Relaxed surfaces of Sn7InNb10V14H2 (Cmmm)

Miller indices refer to the conventional cell with roughly a = 20.7 Å, b = 10.3 Å, c = 5.2 Å. A slab's termination, or an adsorbate's site, needn't be the most stable one. Unless it was free, the lattice is the bulk crystal's, which may come from another functional.

A (110) slab (4 H, 2 In, 20 Nb, 14 Sn and 28 V atoms, net moment 0.1 μB), relaxed in r2SCAN with the first 34 atoms held:
68
Lattice="5.1866 0 0 0 11.578 0 0 0 32.7465" pbc="T T F"
In 0 2.296 12.007
V 5.146 6.993 12.621
V 2.593 2.839 13.098
Sn 2.546 5.798 13.051
V 3.918 11.57 13.093
V 1.269 0.04 13.189
V 2.613 8.644 13.183
Nb 5.158 4.646 13.705
Sn 0 9.354 14.255
Nb 0.028 2.233 14.905
Sn 2.64 1.017 15.429
Nb 2.593 3.968 15.367
Nb 1.271 7.019 15.439
Nb 3.916 7.001 15.402
V 2.573 9.78 15.468
H 2.593 5.758 16.044
V 0.041 11.531 16.123
Sn 0 4.593 16.623
V 0.041 9.232 17.124
H 2.593 3.427 17.203
Nb 1.271 2.166 17.807
Nb 3.916 2.184 17.844
Sn 2.64 8.168 17.817
V 2.573 10.983 17.779
Nb 2.593 5.217 17.88
Nb 0.028 6.952 18.342
Sn 0 11.41 18.991
Nb 5.158 4.539 19.542
V 2.613 0.542 20.063
V 2.593 6.346 20.149
V 1.269 9.145 20.058
Sn 2.546 3.387 20.195
V 3.918 9.193 20.154
V 5.146 2.192 20.625
Sn 5.163 11.432 7.295
H 2.577 10.125 7.526
Sn 2.566 3.329 8.321
V 5.161 4.592 8.448
Nb 2.573 0.314 8.456
Nb 1.306 9.215 8.732
Nb 3.829 9.201 8.746
V 2.575 6.134 8.887
Nb 5.155 2.21 9.084
Sn 5.174 6.896 9.828
Nb 5.132 11.511 10.247
V 1.311 4.524 10.723
V 3.838 4.51 10.73
V 2.604 1.767 10.799
V 2.587 7.612 10.842
Sn 2.535 10.446 11.014
V 5.131 9.2 11.414
In 0.015 6.894 21.275
V 5.13 11.573 21.827
Sn 2.534 10.316 22.216
V 2.6 1.573 22.384
V 1.317 4.651 22.543
V 3.851 4.67 22.533
V 2.614 7.413 22.453
Nb 5.137 9.235 23.106
Sn 0.006 2.276 23.41
Nb 5.173 6.932 24.144
V 2.593 3.026 24.345
Nb 3.792 0.02 24.474
Nb 1.279 11.512 24.49
Nb 2.599 8.765 24.642
V 5.178 4.575 24.788
Sn 2.584 5.835 24.977
H 2.577 10.489 25.685

A (001) slab (4 H, 2 In, 20 Nb, 14 Sn and 28 V atoms, net moment 3.2 μB), relaxed in r2SCAN with the first 30 atoms held:
68
Lattice="10.3125 0 0 5.1563 10.3665 0 0 0 25.155" pbc="T T F"
Sn 2.661 2.67 11.207
V 6.432 5.207 11.234
V 9.037 5.159 11.234
Sn 12.807 7.697 11.207
Nb 1.403 0 11.254
V 3.937 0 11.254
V 6.375 0 11.254
Nb 8.91 0 11.254
H 10.313 1.301 11.254
Sn 7.651 2.67 11.301
V 3.88 5.207 11.274
V 11.588 5.159 11.274
Sn 7.818 7.697 11.301
H 5.156 9.065 11.254
V 5.103 2.547 12.578
Nb 10.333 2.7 12.577
Nb 5.136 7.666 12.577
V 10.366 7.82 12.578
Sn 0 0 13.847
In 5.156 0 13.847
Nb 2.589 1.347 13.819
V 2.514 3.931 13.806
Sn 5.156 5.049 13.847
Sn 10.313 5.317 13.847
V 12.955 6.435 13.806
Nb 12.88 9.019 13.819
Nb 7.723 1.347 13.876
V 7.798 3.931 13.888
V 7.671 6.435 13.888
Nb 7.745 9.019 13.876
Nb 10.473 2.624 7.442
V 10.532 7.875 7.605
Sn 5.152 10.25 8.329
In 5.145 0.184 8.482
Sn 5.133 5.085 8.592
Sn 10.283 5.3 8.63
Nb 2.46 1.372 8.699
Nb 7.826 1.444 8.746
V 2.456 3.929 8.783
V 7.803 3.866 8.818
V 12.918 6.494 8.788
Nb 7.817 9.059 8.838
Nb 12.797 9.075 8.78
V 7.644 6.44 8.9
Nb 5.19 7.756 9.785
V 5.244 2.623 9.901
Nb 10.281 2.646 9.891
V 10.263 7.893 9.928
V 10.251 7.818 15.124
V 5.193 2.561 15.162
Nb 5.163 7.731 15.244
Nb 10.296 2.601 15.393
V 8.998 5.081 16.199
V 11.656 5.077 16.192
V 3.874 5.162 16.177
V 6.452 5.194 16.173
V 9.033 10.323 16.241
V 6.359 0.063 16.289
Nb 14.114 10.341 16.349
Nb 6.494 10.302 16.369
Sn 2.674 2.591 16.536
Sn 12.748 7.679 16.532
Sn 7.651 2.611 16.629
Sn 7.86 7.653 16.617
H 10.316 1.297 16.892
H 5.131 8.957 17.009
V 5.131 3.528 17.58
Nb 5.169 6.839 17.63

A (201) slab (6 H, 3 In, 30 Nb, 21 Sn and 42 V atoms, net moment 0.8 μB), relaxed in r2SCAN with the first 34 atoms held:
102
Lattice="10.3125 0 0 5.1563 11.5916 0 0 0 28.1397" pbc="T T F"
V 2.514 3.534 12.028
H 5.156 9.267 12.043
V 7.798 3.498 12.102
V 5.21 1.71 12.581
Sn 5.156 4.516 12.565
Nb 5.136 7.425 12.6
Nb 6.559 10.431 12.625
V 9.094 10.431 12.625
V 11.531 10.431 12.625
Nb 14.066 10.431 12.625
Nb 10.292 1.846 12.651
Sn 10.313 4.755 12.685
V 10.366 7.561 12.67
V 2.642 5.773 13.149
H 10.313 0.003 13.208
V 7.671 5.737 13.222
Sn 2.661 1.248 13.778
Sn 7.651 1.206 13.862
Nb 12.88 8.079 14.316
Nb 7.745 8.053 14.367
V 5.103 0.525 14.949
V 6.432 3.506 14.937
V 9.037 3.462 14.916
Nb 5.177 6.287 14.873
V 10.259 6.425 14.94
Sn 5.156 9.271 14.945
In 10.313 9.271 14.945
Nb 10.333 0.663 15.016
V 11.588 3.445 14.952
V 3.88 3.488 14.973
Nb 7.745 10.489 15.522
Nb 12.88 10.463 15.573
Sn 12.807 5.744 16.027
Sn 7.818 5.702 16.111
H 10.342 0.088 6.978
H 10.367 2.47 7.058
V 12.843 5.819 7.724
V 7.825 5.853 7.817
Sn 5.175 6.934 7.8
Sn 10.336 7.141 7.841
Nb 5.087 9.942 7.974
Nb 1.334 1.193 8.103
Nb 9.088 1.244 8.084
Nb 10.321 4.238 8.112
V 10.346 9.972 8.119
V 6.521 1.063 8.242
V 5.184 4.141 8.169
V 4.003 1.254 8.297
V 12.96 8.056 8.625
V 7.715 8.061 8.669
Sn 2.657 3.533 9.165
Sn 7.669 3.503 9.198
Nb 12.91 10.403 9.536
Nb 7.703 10.35 9.662
V 9.058 5.799 10.199
V 11.598 5.769 10.224
Nb 5.209 8.639 10.191
V 10.252 8.711 10.248
V 5.123 2.847 10.325
Nb 10.327 2.929 10.28
V 3.909 5.843 10.329
V 6.404 5.813 10.285
Sn 5.15 11.576 10.345
In 10.324 11.529 10.419
Nb 2.587 1.183 10.852
Nb 7.732 1.195 10.921
Sn 12.803 8.09 11.4
Sn 7.824 8.017 11.488
V 2.501 1.197 16.653
V 7.796 1.163 16.71
H 5.161 6.951 16.708
Sn 5.157 2.254 17.078
Sn 10.303 2.486 17.216
V 10.368 11.008 17.201
Nb 5.135 5.136 17.336
V 10.345 5.294 17.338
Nb 6.592 8.08 17.344
V 11.537 8.104 17.325
Nb 5.153 11.095 17.347
Nb 3.748 8.067 17.377
V 9.09 8.139 17.368
V 2.68 3.426 17.784
V 7.629 3.413 17.806
H 5.172 9.263 17.942
Sn 7.827 10.568 18.427
Sn 12.825 10.521 18.495
Nb 2.604 5.735 18.971
Nb 7.734 5.69 19.028
V 1.213 1.192 19.35
V 3.836 1.323 19.312
V 6.391 1.267 19.321
V 9.091 1.196 19.354
V 10.303 9.681 19.364
V 10.248 4.012 19.504
Nb 5.166 3.761 19.591
In 10.331 6.859 19.746
Nb 5.166 9.864 19.69
Sn 5.191 6.848 19.897
Nb 7.763 8.2 19.899
Nb 12.947 8.156 19.965
Sn 2.454 3.336 20.638
Sn 7.812 3.271 20.669

A (111) slab (6 H, 3 In, 30 Nb, 21 Sn and 42 V atoms, net moment 3.3 μB), relaxed in r2SCAN with the first 36 atoms held:
102
Lattice="11.5434 0 0 -4.6065 10.6222 0 0 0 28.0518" pbc="T T F"
Nb 2.306 8.556 11.618
Sn 4.606 4.422 11.912
Nb 6.887 0.553 12.255
V 4.084 1.728 12.496
Sn 1.234 1.849 12.519
V -0.034 4.401 12.513
V -2.254 9.731 12.537
Nb 9.802 1.87 12.562
V 6.948 3.065 12.863
Sn 4.606 9.612 13.072
V 6.834 5.52 13.353
Sn 1.085 6.771 13.542
Nb 4.054 6.727 13.6
V -0.076 9.492 13.606
V 2.292 4.193 13.666
V -1.712 6.863 13.694
Nb 6.907 8.037 13.938
Sn 9.213 4.179 14.232
Nb -0.005 0.056 14.476
V 4.59 3.95 14.75
Nb 2.188 9.244 14.718
V 2.798 1.222 14.758
Sn 5.649 1.341 14.789
Nb 8.624 1.379 14.76
V -0.066 2.588 14.996
H 3.441 7.836 15.049
In -2.33 9.106 15.333
V 0.048 5.019 15.598
H 3.441 10.376 15.617
V 6.917 3.648 15.881
Nb 2.829 6.215 15.888
V 8.595 6.379 15.86
Nb 4.695 8.969 15.948
Sn 5.798 6.231 15.959
Nb -0.024 7.545 16.14
Sn 2.276 3.412 16.434
Sn 7.062 5.327 7.494
Sn 3.65 3.045 7.844
Nb 9.128 1.466 7.992
V 6.501 2.659 8.077
Nb 0.813 2.856 8.118
V 4.575 0.463 8.271
Sn -4.509 10.602 8.273
V 9.252 3.904 8.504
V 2.335 5.416 8.459
Sn 3.45 7.928 8.861
Nb 6.644 7.735 8.978
V -2.463 6.469 9.079
V 6.779 0.02 9.235
V 4.709 5.285 9.204
V 0.602 7.933 9.248
Nb -2.344 9.02 9.498
Sn -0.071 5.169 9.731
Nb 2.327 1.119 9.837
Nb -0.609 2.326 10.14
Nb 4.532 10.289 10.115
V 5.121 2.252 10.206
V 6.935 5.012 10.336
Sn 7.941 2.388 10.385
V 2.246 3.622 10.434
H 5.822 8.831 10.367
In -0.042 10.127 10.874
V 2.398 6.077 11.036
H 10.379 0.739 11.109
Nb 5.199 7.248 11.278
V -0.631 7.4 11.348
Nb 7.062 9.989 11.327
V 9.247 4.672 11.404
Sn 8.116 7.265 11.514
Nb -0.007 10.142 16.855
Sn 10.46 0.843 16.97
V 9.153 3.404 17.029
V 1.755 0.715 17.077
Nb 7.469 0.785 17.148
V 6.967 8.747 17.073
V 4.579 1.994 17.439
Sn 2.288 8.553 17.563
V 4.511 4.468 17.858
Sn -1.205 5.768 17.923
V -0.077 3.211 18.225
Nb 1.685 5.766 18.243
V 7.523 5.837 18.193
V -2.349 8.412 18.165
Nb 4.59 7.039 18.482
Sn 6.891 3.062 18.772
Nb 4.567 9.738 18.932
V 2.2 2.783 19.13
V 0.421 0.364 19.207
Nb 6.157 0.08 19.343
V 9.403 1.821 19.302
Nb 0.084 8.022 19.371
Sn 3.258 0.111 19.486
V 9.137 4.321 19.898
In 6.873 8.187 19.937
V 4.518 2.537 20.006
V 6.191 5.396 20.178
Nb 0.236 4.884 20.259
Nb 2.602 7.738 20.262
Nb -2.355 6.48 20.401
Sn 3.361 4.992 20.559
H 1.223 9.139 20.578
H -0.417 6.789 20.905

A (310) slab (4 H, 2 In, 20 Nb, 14 Sn and 28 V atoms, net moment 0.8 μB), relaxed in r2SCAN with the first 31 atoms held:
68
Lattice="5.1866 0 0 0 18.6212 0 0 0 27.7346" pbc="T T F"
Nb 1.271 1.52 11.636
Nb 3.916 1.486 11.613
V 2.573 6.122 11.702
V 2.593 15.35 11.675
Sn 2.546 10.779 11.826
V 0.041 4.277 12.001
Sn 0 7.094 12.543
H 2.593 0.724 12.786
V 5.146 9.954 12.792
Sn 2.64 3.697 13.131
V 2.613 8.242 13.122
V 3.918 12.876 13.083
V 1.269 12.964 13.142
Nb 2.593 17.456 13.086
Nb 0.028 15.72 13.545
Sn 0 0 13.867
Nb 0.028 2.901 14.189
Nb 2.593 1.165 14.648
V 1.269 5.657 14.592
V 2.613 10.379 14.612
Sn 2.64 14.924 14.604
V 3.918 5.746 14.652
V 5.146 8.667 14.943
H 2.593 17.897 14.948
Sn 0 11.527 15.191
V 0.041 14.344 15.733
Sn 2.546 7.842 15.909
V 2.573 12.499 16.033
V 2.593 3.271 16.059
Nb 1.271 17.101 16.099
Nb 3.916 17.135 16.122
Sn 2.56 13.623 7.521
Sn 5.145 10.035 8.124
Nb 5.143 12.955 8.465
Nb 2.557 10.99 8.863
H 2.575 9.032 8.977
V 1.244 15.565 9.022
V 3.84 15.568 9.132
V 2.595 1.897 9.156
V 5.161 0.198 9.337
Sn 5.183 3.064 9.331
V 0.227 5.849 10.071
Sn 2.564 17.866 10.052
V 2.591 4.028 10.361
Nb 1.238 8.606 10.384
Nb 3.868 8.567 10.417
V 2.609 13.194 10.353
Nb 5.142 11.429 10.67
In 0.015 14.247 11.071
Nb 5.173 17.18 11.281
Nb 5.174 1.445 16.453
In 5.179 4.392 16.644
Nb 5.144 7.251 17.217
Nb 1.224 10.018 17.323
Nb 3.852 10.089 17.293
V 2.55 5.407 17.445
V 2.588 14.587 17.38
Sn 2.561 0.767 17.679
V 0.077 12.779 17.671
Sn 0 15.568 18.412
V 5.158 18.438 18.398
V 3.901 3.04 18.594
V 2.596 16.737 18.576
V 1.299 3.119 18.729
Nb 2.699 7.521 18.786
H 2.576 9.545 18.799
Nb 0.214 5.555 19.22
Sn 2.801 4.99 20.303

A (010) slab (4 H, 2 In, 20 Nb, 14 Sn and 28 V atoms, net moment 4.4 μB), relaxed in r2SCAN with the first 30 atoms held:
68
Lattice="5.1866 0 0 0 20.733 0 0 0 24.9654" pbc="T T F"
In 0 0 11.143
V 1.269 2.547 11.09
Sn 0 5.049 11.143
Nb 1.271 7.666 11.123
H 2.593 9.065 11.143
Sn 0 10.366 11.143
H 2.593 11.668 11.143
Nb 3.916 13.067 11.123
Sn 0 15.684 11.143
V 3.918 18.186 11.09
V 3.918 2.547 11.197
Nb 3.916 7.666 11.164
Nb 1.271 13.067 11.164
V 1.269 18.186 11.197
V 2.593 0 12.362
V 2.613 5.207 12.419
V 2.573 15.526 12.419
Nb 2.593 10.366 12.546
Sn 2.546 2.67 13.638
Sn 2.64 18.063 13.638
Nb 5.158 1.347 13.71
V 5.146 6.435 13.658
Nb 5.158 9.019 13.732
Nb 0.028 11.714 13.732
V 0.041 14.298 13.658
Nb 0.028 19.386 13.71
V 5.146 3.931 13.785
Sn 2.546 7.697 13.805
Sn 2.64 13.036 13.805
V 0.041 16.802 13.785
Nb 2.593 0 7.444
Sn 2.604 7.654 8.398
Sn 2.582 13.079 8.398
Sn 2.732 2.662 8.472
Sn 2.455 18.071 8.472
Nb 0.102 1.24 8.597
Nb 0.007 9.097 8.62
Nb 5.18 11.636 8.62
Nb 5.085 19.493 8.597
V 0.163 3.766 8.816
V 0.004 6.434 8.79
V 5.183 14.299 8.79
V 5.023 16.967 8.816
Nb 2.593 10.366 9.623
V 2.593 0 9.821
V 2.58 5.153 9.848
V 2.607 15.58 9.848
V 2.632 5.137 15.02
V 2.555 15.596 15.02
Nb 2.593 0 15.141
V 2.593 10.366 15.101
Nb 1.291 2.669 16.17
Nb 3.844 2.76 16.168
V 3.849 7.826 16.209
V 1.338 12.907 16.209
Nb 1.343 17.973 16.168
Nb 3.895 18.064 16.17
Sn 0.022 5.331 16.347
V 1.348 7.831 16.262
V 3.839 12.902 16.262
Sn 5.164 15.402 16.347
Sn 0 0 16.44
In 0 10.366 16.456
H 2.605 1.284 16.665
H 2.581 19.449 16.665
V 2.592 5.352 17.355
V 2.593 10.366 17.449
V 2.595 15.381 17.355
